Relaxed structures: Fm-3m K2Te(111) on P63/mmc BN(0001)

3 cells of K2Te(111) on 16 of BN(0001), with [11-2] along [11-20]; the film is strained by +0.5% and +0.5% in the plane and −0.4% along its normal. The learned potential PET-MAD placed the film on the substrate, for up to three pairs of terminations. DFT then relaxed up to 6 Å on each side of the interface, with the rest of the substrate held and the rest of the film rigid, and the same atoms of each slab alone.

The interface (96 B, 24 K, 96 N and 12 Te atoms), relaxed in r2SCAN+rVV10:
228
Lattice="10.0092 0 0 -5.0046 8.6682 0 0 0 50.4" pbc="T T F"
N 1.268 0.723 7.251
N 3.77 0.723 7.251
N 6.272 0.723 7.251
N 8.775 0.723 7.251
B 0.017 1.445 7.252
B 2.519 1.445 7.252
B 5.021 1.445 7.252
B 7.523 1.445 7.252
N 0.016 2.89 7.251
N 2.519 2.89 7.251
N 5.021 2.89 7.251
N 7.523 2.89 7.251
B -1.234 3.612 7.252
B 1.268 3.612 7.252
B 3.77 3.612 7.252
B 6.272 3.612 7.252
N -1.235 5.057 7.251
N 1.268 5.057 7.251
N 3.77 5.057 7.251
N 6.272 5.057 7.251
B -2.486 5.779 7.252
B 0.017 5.779 7.252
B 2.519 5.779 7.252
B 5.021 5.779 7.252
N -2.486 7.224 7.251
N 0.017 7.224 7.251
N 2.519 7.224 7.251
N 5.021 7.224 7.251
B -3.737 7.946 7.252
B -1.234 7.946 7.252
B 1.268 7.946 7.252
B 3.77 7.946 7.252
B 1.242 0.713 10.575
B 3.744 0.713 10.575
B 6.246 0.713 10.575
B 8.748 0.713 10.575
N -0.01 1.436 10.575
N 2.493 1.436 10.575
N 4.995 1.436 10.575
N 7.497 1.436 10.575
B -0.01 2.88 10.575
B 2.493 2.88 10.575
B 4.995 2.88 10.575
B 7.497 2.88 10.575
N -1.261 3.603 10.575
N 1.241 3.603 10.575
N 3.744 3.603 10.575
N 6.246 3.603 10.575
B -1.261 5.047 10.575
B 1.242 5.047 10.575
B 3.744 5.047 10.575
B 6.246 5.047 10.575
N -2.512 5.77 10.575
N -0.01 5.77 10.575
N 2.493 5.77 10.575
N 4.995 5.77 10.575
B -2.512 7.214 10.575
B -0.01 7.214 10.575
B 2.493 7.214 10.575
B 4.995 7.214 10.575
N -3.763 7.937 10.575
N -1.261 7.937 10.575
N 1.241 7.937 10.575
N 3.744 7.937 10.575
N 1.251 0.722 13.943
N 3.753 0.722 13.943
N 6.256 0.722 13.943
N 8.758 0.722 13.943
B 0 1.445 13.943
B 2.502 1.445 13.943
B 5.005 1.445 13.943
B 7.507 1.445 13.943
N 0 2.889 13.943
N 2.502 2.889 13.943
N 5.005 2.889 13.943
N 7.507 2.889 13.943
B -1.251 3.612 13.943
B 1.251 3.612 13.943
B 3.753 3.612 13.943
B 6.256 3.612 13.943
N -1.251 5.056 13.943
N 1.251 5.056 13.943
N 3.753 5.056 13.943
N 6.256 5.056 13.943
B -2.502 5.779 13.943
B 0 5.779 13.943
B 2.502 5.779 13.943
B 5.005 5.779 13.943
N -2.502 7.223 13.943
N 0 7.223 13.943
N 2.502 7.223 13.943
N 5.005 7.223 13.943
B -3.753 7.946 13.943
B -1.251 7.946 13.943
B 1.251 7.946 13.943
B 3.753 7.946 13.943
B 1.251 0.722 17.179
B 3.753 0.722 17.179
B 6.256 0.722 17.179
B 8.758 0.722 17.179
N 0 1.445 17.179
N 2.502 1.445 17.179
N 5.005 1.445 17.179
N 7.507 1.445 17.179
B 0 2.889 17.179
B 2.502 2.889 17.179
B 5.005 2.889 17.179
B 7.507 2.889 17.179
N -1.251 3.612 17.179
N 1.251 3.612 17.179
N 3.753 3.612 17.179
N 6.256 3.612 17.179
B -1.251 5.056 17.179
B 1.251 5.056 17.179
B 3.753 5.056 17.179
B 6.256 5.056 17.179
N -2.502 5.779 17.179
N 0 5.779 17.179
N 2.502 5.779 17.179
N 5.005 5.779 17.179
B -2.502 7.223 17.179
B 0 7.223 17.179
B 2.502 7.223 17.179
B 5.005 7.223 17.179
N -3.753 7.946 17.179
N -1.251 7.946 17.179
N 1.251 7.946 17.179
N 3.753 7.946 17.179
N 1.253 0.721 20.524
N 3.756 0.72 20.524
N 6.258 0.721 20.525
N 8.76 0.72 20.527
B 0.002 1.443 20.526
B 2.504 1.442 20.525
B 5.006 1.443 20.525
B 7.509 1.443 20.526
N 0.002 2.888 20.525
N 2.504 2.887 20.524
N 5.006 2.888 20.524
N 7.509 2.887 20.524
B -1.25 3.61 20.526
B 1.253 3.61 20.525
B 3.755 3.61 20.523
B 6.258 3.61 20.525
N -1.249 5.055 20.527
N 1.254 5.055 20.524
N 3.756 5.055 20.524
N 6.258 5.054 20.524
B -2.5 5.777 20.526
B 0.002 5.777 20.526
B 2.504 5.777 20.525
B 5.007 5.777 20.525
N -2.501 7.222 20.527
N 0.002 7.221 20.527
N 2.504 7.222 20.524
N 5.007 7.221 20.525
B -3.752 7.944 20.526
B -1.249 7.944 20.526
B 1.253 7.944 20.526
B 3.755 7.944 20.525
B 8.748 0.71 23.837
N 2.493 1.433 23.828
B 2.489 2.873 23.845
B 4.999 2.876 23.845
N -1.261 3.599 23.849
N 6.245 3.599 23.828
B 3.741 5.049 23.846
N 2.492 5.766 23.829
N -3.764 7.933 23.849
B 1.244 0.709 23.865
B 3.741 0.711 23.865
B 6.244 0.709 23.862
N -0.011 1.432 23.866
N 4.994 1.433 23.861
N 7.498 1.431 23.867
B -0.011 2.878 23.862
B 7.495 2.88 23.865
N 1.241 3.599 23.861
N 3.743 3.599 23.872
B -1.262 5.04 23.859
B 1.243 5.045 23.865
B 6.245 5.041 23.865
N -2.512 5.767 23.878
N -0.012 5.766 23.878
N 4.994 5.766 23.862
B -2.516 7.213 23.86
B -0.007 7.212 23.86
B 2.49 7.209 23.866
B 4.996 7.21 23.863
N -1.261 7.932 23.877
N 1.241 7.934 23.85
N 3.743 7.934 23.868
K -1.27 6.481 26.924
K 8.739 0.701 26.961
K 3.734 3.592 27
Te 2.064 0.699 27.954
Te 7.074 3.591 27.955
Te 2.065 6.484 27.954
K 5.402 0.697 29.151
K 0.394 3.594 29.151
K 5.408 6.483 29.152
K 2.066 0.703 31.481
K 7.07 3.592 31.481
K 2.066 6.481 31.481
Te 5.402 0.703 32.651
Te 0.397 3.592 32.651
Te 5.402 6.481 32.651
K 8.739 0.703 33.82
K 3.734 3.592 33.82
K -1.271 6.481 33.82
K 5.402 0.703 36.159
K 0.397 3.592 36.159
K 5.402 6.481 36.159
Te 8.739 0.703 37.329
Te 3.734 3.592 37.329
Te -1.271 6.481 37.329
K 2.066 0.703 38.499
K 7.07 3.592 38.499
K 2.066 6.481 38.499
K 8.748 0.71 40.827
K 3.743 3.599 40.827
K -1.262 6.489 40.827
Te 2.067 0.702 42.036
Te 7.072 3.592 42.036
Te 2.067 6.481 42.036
K 5.402 0.704 43.131
K 0.398 3.594 43.131
K 5.402 6.483 43.131

The strained slab of Fm-3m K2Te(111) alone (24 K and 12 Te atoms), relaxed in r2SCAN+rVV10:
36
Lattice="10.0092 0 0 -5.0046 8.6682 0 0 0 30.24" pbc="T T F"
K 8.737 0.705 7.005
K 3.736 3.595 6.998
K -1.273 6.485 7.01
Te 2.066 0.706 8.07
Te 7.068 3.595 8.071
Te 2.066 6.484 8.078
K 5.407 0.709 9.272
K 0.401 3.592 9.269
K 5.403 6.481 9.27
K 2.07 0.685 11.593
K 7.075 3.575 11.593
K 2.07 6.464 11.593
Te 5.407 0.685 12.762
Te 0.402 3.575 12.762
Te 5.407 6.464 12.762
K 8.743 0.685 13.932
K 3.739 3.575 13.932
K -1.266 6.464 13.932
K 5.407 0.685 16.271
K 0.402 3.575 16.271
K 5.407 6.464 16.271
Te 8.743 0.685 17.44
Te 3.739 3.575 17.44
Te -1.266 6.464 17.44
K 2.07 0.685 18.61
K 7.075 3.575 18.61
K 2.07 6.464 18.61
K 8.752 0.692 20.938
K 3.748 3.582 20.938
K -1.257 6.471 20.938
Te 2.072 0.685 22.147
Te 7.076 3.574 22.147
Te 2.072 6.464 22.147
K 5.407 0.687 23.242
K 0.402 3.576 23.242
K 5.407 6.466 23.242
